Relaxed structures: OsTa on amorphous HfO2

The learned potential PET-MAD made the oxide and the electrode by melting and quenching. DFT then relaxed the atoms toward forces of 0.1 eV/Å.

A periodic stack of oxide and electrode (Hf42O84Os38Ta37), relaxed in r2SCAN:
201
Lattice="10.5 0 0 0 10.5 0 0 0 26.9536" pbc="T T T"
Hf 3.717 5.379 0.103
O 10.111 9.909 0.126
Hf 4.879 10.434 0.261
Hf 6.733 6.866 0.598
O 6.721 9.312 0.627
O 0.944 1.885 0.92
O 2.374 6.8 0.995
O 10.192 7.494 1.173
O 5.16 5.683 1.577
O 4.199 9.13 1.624
O 0.174 4.232 1.718
O 3.128 4.174 1.698
O 8.453 0.053 1.974
O 5.592 0.884 2.096
O 7.986 6.003 2.063
Hf 10.001 9.283 2.161
O 1.482 9.642 2.157
Hf 1.682 2.944 2.539
Hf 10.002 5.948 2.491
Hf 2.84 8.057 2.527
O 6.343 7.796 2.696
Hf 6.67 9.798 2.798
O 2.916 1.336 2.874
Hf 4.245 4.897 3.284
O 1.026 6.81 3.449
O 8.898 8.076 3.514
O 0.446 1.948 3.827
Hf 4.698 1.504 3.883
O 5.448 3.394 3.864
O 3.54 6.654 3.871
Hf 7.371 6.653 3.946
O 10.24 10.067 4.072
Hf 1.74 0.188 4.231
O 2.601 3.891 4.184
O 9.161 5.553 4.325
O 5.319 10.111 4.343
O 7.801 0.093 4.446
O 2.43 8.858 4.496
O 5.899 5.716 5.036
Hf 9.525 1.395 5.231
O 8.287 3.039 5.236
Hf 1.853 6.996 5.317
O 3.079 1.358 5.367
Hf 9.223 8.869 5.421
O 7.258 8.058 5.628
O 5.808 1.75 5.721
Hf 6.383 3.724 5.949
Hf 9.609 4.497 6.034
O 0.132 7.708 6.018
O 0.678 0.233 6.105
Hf 6.473 10.457 6.074
O 0.219 2.794 6.209
Hf 2.422 3.073 6.182
O 1.206 5.152 6.265
O 4.276 3.955 6.442
O 3.432 7.152 6.671
Hf 5.487 7.291 6.692
O 8.506 10.385 6.733
O 7.857 5.205 6.758
O 5.052 9.362 6.975
Ta 0.999 0.434 8.048
Os 9.9 2.741 8.364
Ta 4.473 4.122 8.44
Ta 1.34 4.978 8.384
Ta 4.167 0.015 8.545
Ta 8.571 0.428 8.75
Ta 7.831 4.961 8.746
Ta 3.175 7.166 8.695
Os 6.527 2.804 8.893
Os 2.219 2.543 9.038
Os 5.601 6.51 9.223
Os 1.962 9.307 9.714
Os 9.884 8.99 9.881
Os 6.266 0.466 10.022
Ta 7.246 8.376 9.996
Os 0.951 6.813 10.075
Os 4.562 8.778 10.235
Ta 10.41 3.996 10.445
Os 2.937 4.858 10.519
Os 8.394 2.24 10.745
Os 9.039 6.525 10.724
Ta 0.396 0.936 10.762
Ta 4.335 2.195 10.786
Ta 6.099 4.66 11.055
Os 2.804 10.408 11.825
Os 1.947 2.704 11.943
Ta 3.414 7.217 11.89
Ta 8.307 10.408 11.88
Os 6.216 7.227 12.052
Ta 0.536 8.585 12.2
Os 8.405 4.562 12.421
Ta 0.904 5.449 12.457
Ta 5.404 9.909 12.616
Ta 6.587 2.382 12.745
Ta 9.923 2.557 13.018
Ta 4.032 4.348 12.987
Os 8.823 7.009 13.344
Os 3.911 1.672 13.519
Os 1.272 0.881 13.809
Os 9.798 9.916 14.004
Ta 6.567 5.445 14.298
Os 2.197 6.415 14.337
Os 4.721 7.486 14.263
Os 7.469 0.56 14.412
Ta 2.834 9.264 14.403
Os 7.138 8.433 14.495
Ta 1.925 3.723 14.786
Ta 9.739 4.913 14.774
Os 7.873 3.216 15.014
Ta 0.138 7.702 15.095
Ta 5.178 2.88 15.425
Os 5.184 10.267 15.357
Os 4.183 5.355 15.707
Ta 9.94 1.553 15.774
Ta 2.801 1.248 15.945
Os 8.78 9.39 16.426
Ta 8.273 6.714 16.472
Ta 5.61 7.92 16.721
Os 0.98 9.924 16.661
Ta 2.471 7.343 16.835
Os 7.354 1.315 16.937
Os 6.539 4.829 16.969
Os 0.55 5.261 16.957
Os 2.962 3.475 17.357
Ta 8.755 3.674 17.476
Os 3.622 9.671 17.56
Ta 5.023 1.269 17.809
Os 0.508 2.69 17.925
Os 10.473 7.681 17.879
Os 4.353 5.69 18.131
Ta 9.325 0.444 18.375
Ta 2.199 1.079 18.792
Ta 1.746 5.754 19.186
Os 3.966 7.791 19.339
Ta 1.652 8.769 19.376
O 5.286 1.828 19.788
Hf 4.264 3.604 19.782
O 8.302 10.38 20.089
O 5.641 8.828 20.37
Hf 6.294 0.212 20.497
O 0.233 5.12 20.568
O 7.587 6.624 20.696
O 2.4 1.548 20.766
O 2.679 4.39 20.846
Hf 0.873 3.15 20.854
O 4.692 6.561 20.915
Hf 9.842 10.137 21.326
O 1.337 9.408 21.372
O 10.177 1.62 21.591
Hf 9.138 5.917 21.616
O 5.247 4.018 21.666
Hf 6.268 7.52 21.819
O 7.024 1.344 22.034
O 8.495 4.063 22.015
O 9.687 8.129 22.043
O 4.87 0.121 22.244
Hf 2.946 0.155 22.3
Hf 3.846 5.444 22.353
Hf 6.812 3.246 22.639
O 2.034 6.212 22.765
O 7.074 9.234 22.784
O 0.83 3.369 22.933
Hf 1.041 7.889 22.921
O 7.807 6.766 23.298
O 9.682 10.383 23.338
O 4.844 6.962 23.434
O 2.74 8.891 23.421
O 10.173 5.992 23.477
Hf 9.858 1.993 23.654
O 2.637 1.252 23.829
Hf 6.359 0.395 23.907
O 3.26 4.207 23.854
Hf 8.638 8.584 24.073
O 7.865 2.01 24.245
O 5.38 2.253 24.171
O 6.951 4.431 24.277
Hf 1.236 4.857 24.284
O 0.161 8.219 24.71
O 9.718 3.772 24.845
Hf 8.521 5.62 24.914
Hf 3.927 8.016 24.921
Hf 3.545 2.6 25.037
O 7.816 10.031 25.141
O 5.007 9.71 25.182
O 0.319 1.49 25.379
O 2.508 6.428 25.41
O 8.116 7.399 25.833
Hf 6.762 3.206 25.896
O 1.911 3.71 25.956
O 0.029 5.615 26.114
O 2.33 9.026 26.212
O 4.804 3.789 26.294
O 4.998 6.942 26.365
O 6.312 1.24 26.451
Hf 0.952 7.433 26.498
Hf 1.391 0.349 26.611
O 3.334 1.138 26.594
O 7.426 5.031 26.647
Hf 10.44 3.334 26.747
Hf 8.161 0.372 26.945
O 8.58 2.399 26.944

A periodic stack of oxide and electrode (Hf42O84Os38Ta37), relaxed in r2SCAN:
201
Lattice="10.5 0 0 0 10.5 0 0 0 25.9643" pbc="T T T"
Hf 7.896 0.224 0.192
O 6.975 2.122 0.34
O 0.732 5.616 0.275
O 3.786 8.784 0.497
O 6.44 9.498 0.573
Hf 2.481 7.013 0.662
O 9.306 9.078 0.653
O 4.379 2.867 1.418
O 9.667 3.157 1.418
O 6.983 7.156 1.466
O 2.525 0.814 1.564
O 4.309 6.57 1.567
O 6.808 4.654 1.677
Hf 0.383 1.361 1.854
Hf 5.336 8.35 1.864
O 8.557 0.901 2.112
Hf 0.2 4.769 2.106
Hf 7.73 2.889 2.179
O 1.415 7.754 2.199
O 2.354 5.393 2.328
Hf 4.353 4.634 2.358
O 9.39 6.4 2.364
Hf 9.94 8.422 2.431
Hf 4.078 1.371 2.837
O 1.224 2.95 2.761
O 5.173 10.159 2.827
O 0.477 10.218 2.989
Hf 7.244 6.099 3.215
O 6.303 1.924 3.263
O 8.477 9.066 3.643
O 8.499 4.188 3.672
O 5.785 7.646 3.712
O 3.716 3.38 3.921
O 5.604 5.007 3.917
Hf 7.057 0.114 3.984
O 0.572 5.104 4.144
Hf 1.888 6.828 4.056
O 2.837 1.051 4.403
O 0.322 8.088 4.478
Hf 1.679 3.077 4.749
O 3.024 8.438 4.68
Hf 1.342 10.02 4.901
O 8.122 6.508 4.972
O 0.464 1.454 5.077
O 2.926 5.661 5.306
O 5.344 0.219 5.377
Hf 9.371 4.922 5.413
O 8.041 0.95 5.508
O 6.986 9.034 5.522
Hf 5.008 8.343 5.599
Hf 4.503 4.654 5.723
Hf 8.938 8.248 5.691
O 5.513 6.441 6.128
O 0.328 3.661 6.214
O 10.327 9.77 6.307
O 2.984 3.038 6.394
O 10.149 6.543 6.402
Hf 3.951 1.178 6.473
Hf 9.577 1.973 6.572
O 8.291 3.662 6.614
O 2.519 10.254 6.637
Ta 6.893 10.454 7.108
Ta 6.17 6.396 8.024
Ta 10.071 6.785 8.324
Ta 10.113 9.896 8.321
Ta 2.064 3.527 8.432
Os 5.561 1.624 8.511
Ta 7.46 3.711 8.508
Os 5.209 8.829 8.512
Ta 2.847 9.648 8.499
Os 4.853 4.03 8.566
Os 8.036 8.528 8.577
Os 8.326 1.209 8.934
Os 0.72 1.604 9.093
Ta 3.678 6.752 9.498
Os 9.96 3.729 9.579
Os 1.418 7.882 9.702
Os 8.303 5.938 9.763
Ta 3.727 1.282 10.301
Ta 6.651 10.338 10.438
Os 3.229 4.393 10.597
Os 1.334 10.279 10.604
Ta 6.271 7.539 10.735
Os 5.863 5.057 10.811
Ta 0.752 5.617 10.776
Ta 9.465 8.445 10.876
Os 6.657 2.441 11.108
Os 3.886 8.855 11.226
Ta 9.095 1.253 11.526
Ta 1.231 2.68 11.592
Ta 8.545 4.12 11.802
Os 8.108 6.775 12.419
Ta 4.283 3.031 12.509
Ta 3.904 6.351 12.512
Ta 1.574 8.136 12.517
Os 5.32 0.336 12.629
Os 2.663 0.547 12.659
Os 7.952 9.511 12.684
Os 0.132 10.226 12.864
Os 1.721 4.91 13.065
Os 5.849 8.181 13.191
Os 10 2.893 13.623
Ta 6.339 5.22 13.639
Ta 7.032 2.091 13.729
Ta 9.964 5.858 13.851
Os 3.655 9.084 14.106
Os 1.949 2.431 14.391
Os 8.907 0.609 14.606
Os 9.778 8.429 14.563
Ta 3.629 4.397 14.822
Ta 4.213 1.269 14.98
Ta 1.408 10.328 15.14
Ta 2.004 6.986 15.192
Ta 6.446 9.919 15.153
Os 8.376 4.283 15.251
Os 4.744 6.944 15.274
Ta 7.491 7.221 15.42
Os 5.826 3.366 15.697
Os 0.838 4.45 15.799
Os 10.458 2.027 16.287
Os 9.693 6.521 16.585
Ta 3.626 9.235 16.743
Ta 7.753 1.975 16.822
Ta 9.197 9.74 16.78
Os 1.01 8.377 17.077
Ta 2.434 2.605 17.185
Os 3.475 5.135 17.234
Os 4.886 1.023 17.396
Os 7.329 5.186 17.539
Os 6.728 9.342 17.568
Ta 5.398 6.914 17.73
Os 1.014 0.246 17.832
Ta 9.537 3.92 17.936
Ta 1.257 5.839 18.051
Ta 5.257 3.632 18.228
Ta 8.422 7.502 18.479
O 1.763 2.116 19.12
O 8.591 2.126 19.05
Hf 7.101 0.765 19.578
O 5.266 1.883 19.588
O 4.569 7.143 19.594
Hf 3.211 0.687 19.789
Hf 10.404 1.599 20.045
O 9.578 4.506 20.038
O 1.674 5.432 20.001
O 6.896 9.322 20.145
O 5.326 4.397 20.176
Hf 7.471 5.035 20.192
O 9.506 7.396 20.239
O 1.166 10.397 20.222
Hf 3.647 5.596 20.425
O 3.874 9.665 20.813
O 9.076 0.225 20.947
Hf 5.33 8.422 20.938
O 6.837 6.702 21.16
Hf 10.433 9.057 21.171
Hf 0.113 5.814 21.297
O 7.28 3.446 21.385
O 1.316 7.601 21.43
O 3.393 1.922 21.504
Hf 5.275 2.718 21.536
O 6.383 0.959 21.601
O 0.595 2.057 21.921
O 3.85 4.324 22.143
O 3.933 6.918 22.198
O 8.985 5.336 22.619
O 8.819 8.58 22.644
O 1.207 4.811 22.665
Hf 7.722 10.475 22.684
O 6.196 8.845 22.817
Hf 2.244 3 22.9
Hf 7.377 7.129 23.076
O 0.646 9.584 23.084
O 8.633 1.853 23.185
Hf 2.264 7.883 23.24
Hf 7.784 3.643 23.333
O 6.489 5.339 23.499
O 5.89 2.845 23.556
O 0.424 6.954 23.723
Hf 0.058 1.253 23.838
Hf 4.419 5.341 23.892
O 3.454 9.349 23.893
O 2.11 1.248 24.028
O 0.359 3.186 24.345
O 6.669 0.248 24.402
O 3.455 3.553 24.489
Hf 10.359 5.114 24.455
O 9.073 10.36 24.459
O 2.981 6.503 24.67
Hf 9.967 8.517 24.681
Hf 5.26 9.326 24.748
O 8.529 7.032 24.84
O 5.856 7.302 24.796
O 8.462 4.477 25.13
Hf 5.083 2.557 25.443
O 4.37 0.712 25.503
O 1.407 8.574 25.465
Hf 2.47 10.466 25.617
O 5.29 4.731 25.671
O 0.461 0.785 25.915
Hf 7.004 5.836 25.871

A periodic stack of oxide and electrode (Hf42O84Os38Ta37), relaxed in r2SCAN:
201
Lattice="10.5 0 0 0 10.5 0 0 0 25.8287" pbc="T T T"
Hf 5.109 3.821 0.078
Hf 2.016 9.944 0.14
Hf 1.391 3.826 0.297
Hf 5.654 9.008 0.585
O 6.951 4.538 0.737
O 7.989 1.829 0.962
O 9.08 6.035 1.145
Hf 9.809 0.81 1.191
O 6.503 7.176 1.154
O 3.705 10.19 1.177
O 10.257 3.097 1.259
O 1.352 5.638 1.36
O 1.778 8.229 1.389
O 5.314 2.584 1.693
O 3.765 6.496 1.738
O 7.186 10.012 1.847
O 2.653 3.515 1.932
O 9.809 9.131 1.851
Hf 8.587 4.238 1.97
O 1.46 0.688 2.079
Hf 3.528 1.579 2.188
Hf 0.044 7.098 2.216
O 5.104 8.594 2.533
Hf 6.603 1.325 2.611
Hf 3.186 8.383 2.9
Hf 5.776 6.667 3
Hf 2.833 5.225 3.076
O 4.877 0.632 3.301
O 9.589 0.812 3.342
O 7.373 5.265 3.285
Hf 8.432 9.399 3.346
O 9.878 5.375 3.397
O 4.822 4.721 3.459
O 7.627 2.829 3.571
O 1.637 6.961 3.622
O 7.426 7.771 3.7
Hf 1.066 0.752 4.133
O 9.814 7.964 4.12
O 2.708 1.873 4.176
O 4.091 7.048 4.22
O 2.138 9.485 4.251
O 7.323 0.358 4.436
Hf 8.561 6.313 4.744
Hf 6.324 4.16 4.809
O 2.169 4.415 4.832
O 5.304 2.413 5.08
Hf 8.659 1.95 5.247
O 0.161 2.363 5.218
O 6.422 6.202 5.226
O 8.667 4.196 5.436
Hf 0.976 8.127 5.415
O 0.162 10.112 5.699
Hf 5.698 0.497 5.869
Hf 3.45 2.992 5.864
Hf 0.447 4.273 5.933
O 10.462 6.305 5.94
O 4.691 4.649 6.244
Hf 4.698 6.791 6.197
O 5.248 8.96 6.156
O 2.664 7.358 6.288
O 3.719 1.08 6.739
O 1.926 3.664 7.204
Os 8.198 4.359 7.426
Os 7.665 1.075 7.628
Ta 10.007 10.394 7.6
Ta 9.86 6.878 7.942
Ta 5.69 4.347 8.095
Ta 5.624 8.61 8.097
Ta 2.413 7.423 8.239
Ta 2.793 0.178 8.387
Os 4.704 1.987 8.473
Os 7.267 6.544 8.69
Ta 9.636 2.745 8.799
Os 8.106 9.138 8.817
Ta 2.683 4.069 9.077
Os 4.274 6.16 9.466
Os 0.56 8.803 9.458
Os 0.884 1.083 9.593
Os 7.132 2.599 9.598
Os 9.749 5.165 9.807
Ta 5.979 0.115 9.88
Os 3.751 8.906 9.889
Ta 8.944 0.323 10.703
Os 4.935 3.704 10.714
Ta 1.39 6.526 10.711
Ta 8.91 7.548 10.694
Ta 7.313 5.008 10.796
Ta 3.399 1.668 10.909
Os 1.118 3.584 10.97
Ta 6.031 7.774 11.013
Os 9.114 2.947 11.452
Ta 1.891 9.621 11.704
Os 6.666 1.651 11.945
Os 3.618 7.4 12.116
Os 0.656 1.259 12.271
Os 4.616 10.182 12.251
Os 5.355 5.616 12.517
Os 7.262 9.535 12.464
Ta 2.596 4.735 12.692
Ta 9.957 5.449 12.655
Ta 9.765 8.87 12.827
Ta 7.634 6.735 13.377
Os 1.354 7.341 13.427
Ta 4.918 3.076 13.47
Ta 7.657 3.706 13.511
Os 8.746 1.135 13.619
Ta 2.901 1.254 13.786
Os 3.088 9.039 14.092
Ta 0.286 2.973 14.163
Ta 5.528 8.215 14.18
Ta 6.059 0.675 14.465
Ta 0.671 10.278 14.622
Os 3.579 6.338 14.748
Os 1.024 5.43 15.094
Os 5.94 5.353 15.146
Os 3.059 3.689 15.25
Ta 9.809 7.594 15.242
Ta 9.016 4.893 15.542
Ta 8.398 10.024 15.801
Os 7.084 2.932 15.922
Os 7.33 7.331 16.091
Os 2.004 1.295 16.189
Os 1.851 7.815 16.18
Os 4.653 1.596 16.279
Os 9.768 1.642 16.3
Os 3.456 9.778 16.402
Os 5.986 9.656 16.648
Ta 1.045 3.469 17.209
Os 2.62 5.563 17.206
Ta 4.589 7.293 17.22
Ta 4.771 3.952 17.323
Ta 0.365 9.688 17.396
Ta 7.11 5.46 17.738
Ta 10.498 6.397 17.702
Ta 7.09 1.313 17.874
Os 8.91 3.638 17.861
Os 8.794 8.347 17.944
O 1.47 2.854 19.07
O 4.347 3.594 19.245
O 4.537 7.54 19.239
O 0.646 10.151 19.344
Hf 10.385 1.552 19.641
O 6.769 5.758 19.665
O 8.524 0.825 19.795
O 6.293 1.938 19.818
O 0.195 6.343 19.777
O 9.632 3.576 19.943
Hf 4.579 5.549 20.019
Hf 1.071 4.575 20.097
O 8.821 8.474 20.052
O 3.785 0.534 20.236
Hf 7.575 3.743 20.239
Hf 0.338 8.292 20.23
Hf 4.233 9.161 20.531
Hf 4.437 2.314 20.834
Hf 7.281 7.421 20.85
O 6.304 9.274 20.783
O 2.273 8.562 20.912
O 2.893 4.972 21.092
Hf 7.187 0.609 21.282
O 5.693 4.117 21.402
O 0.49 1.83 21.52
O 8.195 5.235 21.715
O 5.415 6.825 21.655
O 7.728 2.556 21.965
O 0.605 4.768 22.162
O 5.446 1.135 22.275
O 0.253 7.684 22.341
O 8.214 7.608 22.545
O 4.155 8.979 22.591
O 3.539 2.829 22.71
Hf 2.083 8.728 22.969
O 7.931 10.438 23.04
Hf 6.987 4.126 23.069
Hf 9.737 5.976 23.096
O 0.348 10.052 23.063
Hf 2.385 4.619 23.163
Hf 0.321 1.589 23.463
O 3.028 6.682 23.47
Hf 5.049 7.374 23.579
Hf 9.229 8.995 23.724
Hf 4.303 1.28 23.998
O 2.744 0.002 24.094
O 9.121 2.222 24.147
O 1.451 3.051 24.227
O 8.443 4.911 24.25
O 5.842 5.507 24.285
O 6.082 2.769 24.456
O 1.008 5.474 24.654
O 6.629 8.108 24.68
Hf 7.598 1.127 24.784
O 9.325 7.289 24.755
O 1.422 8.326 24.845
O 5.738 0.209 25.127
O 3.359 4.797 25.315
O 4.108 8.05 25.387
O 8.865 10.199 25.421
O 0.675 0.86 25.546
Hf 7.613 6.372 25.513
O 3.68 2.21 25.69
Hf 2.508 6.727 25.704

A periodic stack of oxide and electrode (Hf42O84Os38Ta37), relaxed in r2SCAN:
201
Lattice="10.5 0 0 0 10.5 0 0 0 26.159" pbc="T T T"
O 1.751 3.332 0.01
O 8.739 8.681 0.09
Hf 10.418 7.322 0.198
O 9.487 0.746 0.26
O 4.325 0.418 0.411
Hf 5.45 4.599 0.456
Hf 10.355 2.734 0.721
Hf 3.481 7.35 0.657
Hf 7.199 7.363 0.69
O 6.971 0.054 1.016
Hf 3.142 2.024 1.008
O 1.337 1.081 1.122
O 9.069 6.286 1.248
O 1.61 6.504 1.159
O 5.318 7.972 1.32
O 0.368 9.172 1.338
O 8.593 3.215 1.671
O 4.072 5.556 1.658
Hf 6.98 1.985 1.811
O 2.964 8.925 1.822
O 6.769 5.571 1.942
Hf 8.97 9.861 1.915
Hf 4.897 9.876 2.104
O 5.405 3.231 2.285
O 0.282 4.072 2.483
O 7.821 8.317 2.538
O 2.783 3.301 2.698
Hf 8.781 4.938 2.74
Hf 2.26 5.228 2.681
O 3.342 0.803 2.791
O 8.452 1.034 2.932
Hf 1.556 10.112 2.961
O 5.863 0.886 3.29
O 0.585 1.265 3.712
Hf 5.617 5.408 3.675
O 10.014 9.492 3.723
O 3.751 6.393 3.873
Hf 4.308 2.225 4.041
O 4.825 9.086 3.963
O 9.587 6.214 4.083
O 7.387 4.213 4.164
Hf 0.897 3.09 4.465
O 1.578 5.046 4.533
Hf 8.354 7.797 4.471
O 6.65 6.789 4.598
Hf 9.147 0.753 4.816
O 2.304 9.591 4.752
O 4.819 4.027 4.982
O 7.819 9.653 5.071
O 2.624 2.539 5.236
O 9.528 2.826 5.193
Hf 3.608 7.862 5.239
Hf 5.898 10.257 5.322
O 1.575 7.396 5.471
O 4.7 1.224 5.656
O 7.429 1.498 5.88
Hf 7.846 3.586 6.127
Hf 0.301 5.963 6.13
O 9.624 7.957 6.184
O 5.124 8.659 6.345
Hf 1.035 9.155 6.31
O 10.319 0.339 6.447
Hf 3.265 4.121 6.431
O 8.905 5.237 6.453
O 1.065 4.052 6.621
O 3.712 6.148 6.615
Os 7.246 1.429 8.034
Ta 9.182 8.126 8.14
Os 5.182 9.516 8.165
Ta 9.663 0.516 8.351
Ta 3.255 6.5 8.527
Os 8.608 5.418 8.554
Os 2.274 8.941 8.61
Ta 1.007 3.936 8.663
Ta 2.727 0.948 8.92
Os 0.67 6.626 8.947
Os 3.547 3.395 8.955
Ta 6.494 7.013 9.023
Ta 5.982 3.752 9.139
Ta 8.657 3.091 9.53
Ta 7.283 9.713 9.711
Os 5.183 1.067 9.876
Os 0.422 1.713 10.12
Ta 4.358 8.794 10.373
Ta 0.327 9.226 10.449
Os 4.856 5.834 10.529
Os 8.836 7.368 10.566
Os 2.291 4.857 10.762
Ta 10.237 5.184 11.029
Os 2.268 7.384 11.123
Os 8.395 1.031 11.168
Ta 7.307 5.234 11.307
Os 2.584 0.267 11.446
Ta 3.875 2.583 11.609
Os 6.614 2.772 11.679
Os 6.421 7.933 11.709
Ta 5.676 0.125 12.349
Ta 8.609 9.334 12.414
Ta 1.224 3.087 12.504
Os 0.001 0.726 12.63
Os 9.194 3.363 12.57
Ta 3.798 5.136 13.092
Os 1.152 8.734 13.065
Os 1.373 6.145 13.159
Ta 3.787 8.323 13.24
Ta 9.043 6.581 13.252
Os 6.113 6.272 13.667
Os 5.032 2.341 13.924
Ta 7.903 1.18 14.135
Ta 7.246 3.998 14.058
Ta 2.515 0.767 14.184
Os 6.846 8.668 14.244
Os 2.52 3.544 14.584
Os 10.381 2.097 14.992
Ta 10.229 9.961 15.031
Os 4.872 10.34 14.952
Ta 0.003 4.648 15.205
Os 0.118 7.394 15.19
Ta 5.07 4.596 15.538
Os 2.512 6.239 15.536
Os 2.389 9.005 15.725
Ta 4.868 7.718 15.824
Ta 8.077 6.536 15.917
Os 6.413 1.489 16.328
Os 3.843 2.116 16.437
Os 8.045 3.614 16.482
Ta 7.146 9.418 16.651
Os 1.257 0.68 17.027
Ta 8.955 1.205 17.024
Ta 2.573 4.406 17.297
Ta 4.132 10.148 17.497
Os 0.475 6.263 17.582
Ta 10.128 8.684 17.639
Os 0.367 3.264 17.819
Os 4.588 5.89 17.887
Ta 5.579 3.328 17.98
Ta 2.653 7.533 18.096
Os 8.115 7.326 18.215
Os 5.601 8.153 18.304
Ta 8.87 4.773 18.413
Ta 2.625 1.82 18.724
O 8.768 0.75 18.964
O 3.763 0.261 19.529
O 0.098 9.006 19.579
Hf 0.114 0.569 19.738
O 5.633 2.421 19.738
O 7.898 4.038 19.995
O 2.932 7.912 20.112
Hf 7.627 1.94 20.191
Hf 0.006 7.054 20.409
O 5.724 8.549 20.402
O 1.687 1.77 20.633
Hf 0.926 3.799 20.591
O 1.643 5.705 20.621
Hf 3.756 5.81 20.602
O 3.175 3.829 20.76
O 8.425 7.138 20.893
Hf 4.022 9.403 21.018
O 9.518 2.077 21.127
O 7.731 0.042 21.183
O 5.538 4.892 21.283
Hf 4.751 2.868 21.609
Hf 7.538 5.3 21.602
O 9.927 4.96 21.681
O 0.386 10.433 21.681
Hf 7.196 8.643 21.79
O 6.732 2.392 22.028
O 0.543 7.65 22.215
O 3.974 1.018 22.286
Hf 9.197 0.591 22.581
O 3.776 6.77 22.567
Hf 1.864 0.974 22.683
O 6.741 6.845 22.738
O 2.728 9.441 22.733
O 5.342 9.095 22.827
O 1.798 2.994 23.119
O 7.932 4.41 23.373
Hf 2.022 7.552 23.385
O 8.33 9.41 23.405
O 4.779 3.497 23.555
Hf 10.009 4.924 23.802
O 0.226 0.649 23.998
O 8.314 1.498 24.141
Hf 6.79 2.789 24.071
O 1.54 5.571 24.068
Hf 5.317 7.114 24.085
Hf 4.34 10.247 24.344
O 5.989 0.827 24.487
Hf 2.856 4.036 24.534
O 9.615 6.538 24.737
O 2.573 0.691 24.763
O 3.766 8.316 24.998
O 1.167 8.444 25.091
O 6.385 8.591 25.188
Hf 7.629 10.25 25.156
O 9.848 3.624 25.259
O 4.02 5.77 25.253
O 6.484 6.005 25.511
Hf 0.868 10.378 25.672
O 4.147 3.231 25.958
O 6.722 3.029 26.105
